Relaxed crystal structures

K2PtO2 (Immm), relaxed in HSE06:
{"group": "Immm", "cell": {"a": 3.188, "b": 5.307, "c": 10.231}, "sites": [["K", "4i", 0, 0, 0.3292], ["Pt", "2a", 0, 0, 0], ["O", "4j", 0.5, 0, 0.1261]]}

Na2PtO2 (Immm), relaxed in HSE06:
{"group": "Immm", "cell": {"a": 3.12, "b": 4.577, "c": 9.54}, "sites": [["Na", "4i", 0, 0, 0.3216], ["Pt", "2a", 0, 0, 0], ["O", "4j", 0.5, 0, 0.1378]]}

BaPtO3 (Pm-3m), relaxed in HSE06:
{"group": "Pm-3m", "cell": {"a": 4.034}, "sites": [["Ba", "1b", 0.5, 0.5, 0.5], ["Pt", "1a", 0, 0, 0], ["O", "3d", 0.5, 0, 0]]}

CdPt3O6 (Cmmm), relaxed in HSE06:
{"group": "Cmmm", "cell": {"a": 7.198, "b": 10.17, "c": 3.162}, "sites": [["Pt", "2a", 0, 0, 0], ["Pt", "4f", 0.25, 0.25, 0.5], ["Cd", "2b", 0.5, 0, 0], ["O", "8p", 0.2049, 0.131, 0], ["O", "4j", 0, 0.3361, 0.5]]}

Ba2PtO3 (Immm), relaxed in HSE06:
{"group": "Immm", "cell": {"a": 4.064, "b": 3.893, "c": 13.266}, "sites": [["Ba", "4i", 0, 0, 0.3547], ["Pt", "2a", 0, 0, 0], ["O", "4i", 0, 0, 0.1549], ["O", "2b", 0.5, 0, 0]]}

Sr2PtO3 (Immm), relaxed in HSE06:
{"group": "Immm", "cell": {"a": 3.988, "b": 3.586, "c": 12.751}, "sites": [["Sr", "4i", 0, 0, 0.3529], ["Pt", "2a", 0, 0, 0], ["O", "4i", 0, 0, 0.1606], ["O", "2b", 0.5, 0, 0]]}

La2PtO4 (I4/mmm), relaxed in HSE06:
{"group": "I4/mmm", "cell": {"a": 4.045, "c": 12.707}, "sites": [["La", "4e", 0, 0, 0.3477], ["Pt", "2a", 0, 0, 0], ["O", "4c", 0, 0.5, 0], ["O", "4d", 0, 0.5, 0.25]]}

CdPtSn2O6 (Cmmm), relaxed in HSE06:
{"group": "Cmmm", "cell": {"a": 7.468, "b": 10.329, "c": 3.241}, "sites": [["Pt", "2a", 0, 0, 0], ["Sn", "4f", 0.25, 0.25, 0.5], ["Cd", "2b", 0.5, 0, 0], ["O", "8p", 0.1976, 0.1301, 0], ["O", "4j", 0, 0.3369, 0.5]]}

CaPtSn2O6 (Cmmm), relaxed in HSE06:
{"group": "Cmmm", "cell": {"a": 7.392, "b": 10.423, "c": 3.274}, "sites": [["Pt", "2a", 0, 0, 0], ["Sn", "4f", 0.25, 0.25, 0.5], ["Ca", "2b", 0.5, 0, 0], ["O", "8p", 0.2004, 0.1299, 0], ["O", "4j", 0, 0.3348, 0.5]]}
